Relaxed structures: R-3m RbTmS2(0001) on Fm-3m CeO2(111)

2 cells of RbTmS2(0001) on 2 of CeO2(111), with [11-20] along [10-1]; the film is strained by −3.7% and −3.7% in the plane and +2.3% along its normal. The learned potential PET-MAD placed the film on the substrate, for up to three pairs of terminations. DFT then relaxed up to 6 Å on each side of the interface, with the rest of the substrate held and the rest of the film rigid, and the same atoms of each slab alone.

The interface (12 Ce, 24 O, 6 Rb, 12 S and 6 Tm atoms), relaxed in r2SCAN+rVV10:
60
Lattice="3.8341 0 0 0 6.6408 0 0 0 56" pbc="T T F"
O 0.004 0.002 6.664
O 1.921 3.322 6.664
Ce 1.919 1.106 7.419
Ce 0.002 4.427 7.419
O 0.002 2.215 8.218
O 1.919 5.535 8.218
O 1.918 1.107 9.739
O 0.001 4.428 9.739
Ce 3.832 2.216 10.535
Ce 1.915 5.536 10.535
O 0 0 11.309
O 1.917 3.32 11.309
O 0 2.214 12.871
O 1.917 5.534 12.871
Ce 0 0 13.654
Ce 1.917 3.32 13.654
O 1.917 1.107 14.437
O 0 4.427 14.437
O 0 0 16.002
O 1.917 3.32 16.002
Ce 1.917 1.107 16.785
Ce 0 4.427 16.785
O 0 2.214 17.567
O 1.917 5.534 17.567
O 1.916 1.103 19.142
O 3.833 4.431 19.151
Ce 3.833 2.217 19.915
Ce 1.916 5.53 19.913
O 3.833 0.016 20.734
O 1.916 3.302 20.733
O 1.915 5.496 22.245
O 3.833 2.253 22.295
Ce 3.832 0.002 23.006
Ce 1.916 3.316 23.044
O 1.916 1.051 23.841
O 3.832 4.497 23.942
Rb 1.9 5.58 26.339
S 3.815 0.04 28.601
S 1.897 3.352 28.596
Tm 1.897 1.154 30.073
Tm 3.814 4.449 30.08
S 3.814 2.242 31.619
S 1.897 5.572 31.613
Rb 3.813 0.032 33.988
Rb 1.896 3.352 33.988
S 1.896 1.14 36.36
S 3.813 4.46 36.36
Tm 3.813 2.245 37.878
Tm 1.896 5.565 37.878
S 3.813 0.031 39.396
S 1.896 3.351 39.396
Rb 1.896 1.139 41.766
Rb 3.813 4.459 41.766
S 3.811 2.251 44.106
S 1.895 5.561 44.115
Tm 3.811 0.048 45.677
Tm 1.893 3.341 45.679
S 1.897 1.152 47.23
S 3.812 4.444 47.23
Rb 1.897 5.577 49.333

The strained slab of R-3m RbTmS2(0001) alone (6 Rb, 12 S and 6 Tm atoms), relaxed in r2SCAN+rVV10:
24
Lattice="3.8341 0 0 0 6.6408 0 0 0 36" pbc="T T F"
Rb 1.891 5.564 6.659
S 3.807 0.048 8.717
S 1.89 3.336 8.706
Tm 1.89 1.155 10.225
Tm 3.807 4.441 10.22
S 3.807 2.241 11.738
S 1.89 5.569 11.727
Rb 3.807 0.032 14.11
Rb 1.89 3.352 14.11
S 1.889 1.14 16.482
S 3.806 4.46 16.482
Tm 3.807 2.245 18
Tm 1.89 5.565 18
S 3.807 0.031 19.518
S 1.89 3.351 19.518
Rb 1.89 1.139 21.888
Rb 3.807 4.459 21.888
S 3.805 2.251 24.228
S 1.889 5.561 24.237
Tm 3.804 0.048 25.8
Tm 1.887 3.341 25.801
S 1.89 1.151 27.352
S 3.805 4.444 27.352
Rb 1.89 5.577 29.455
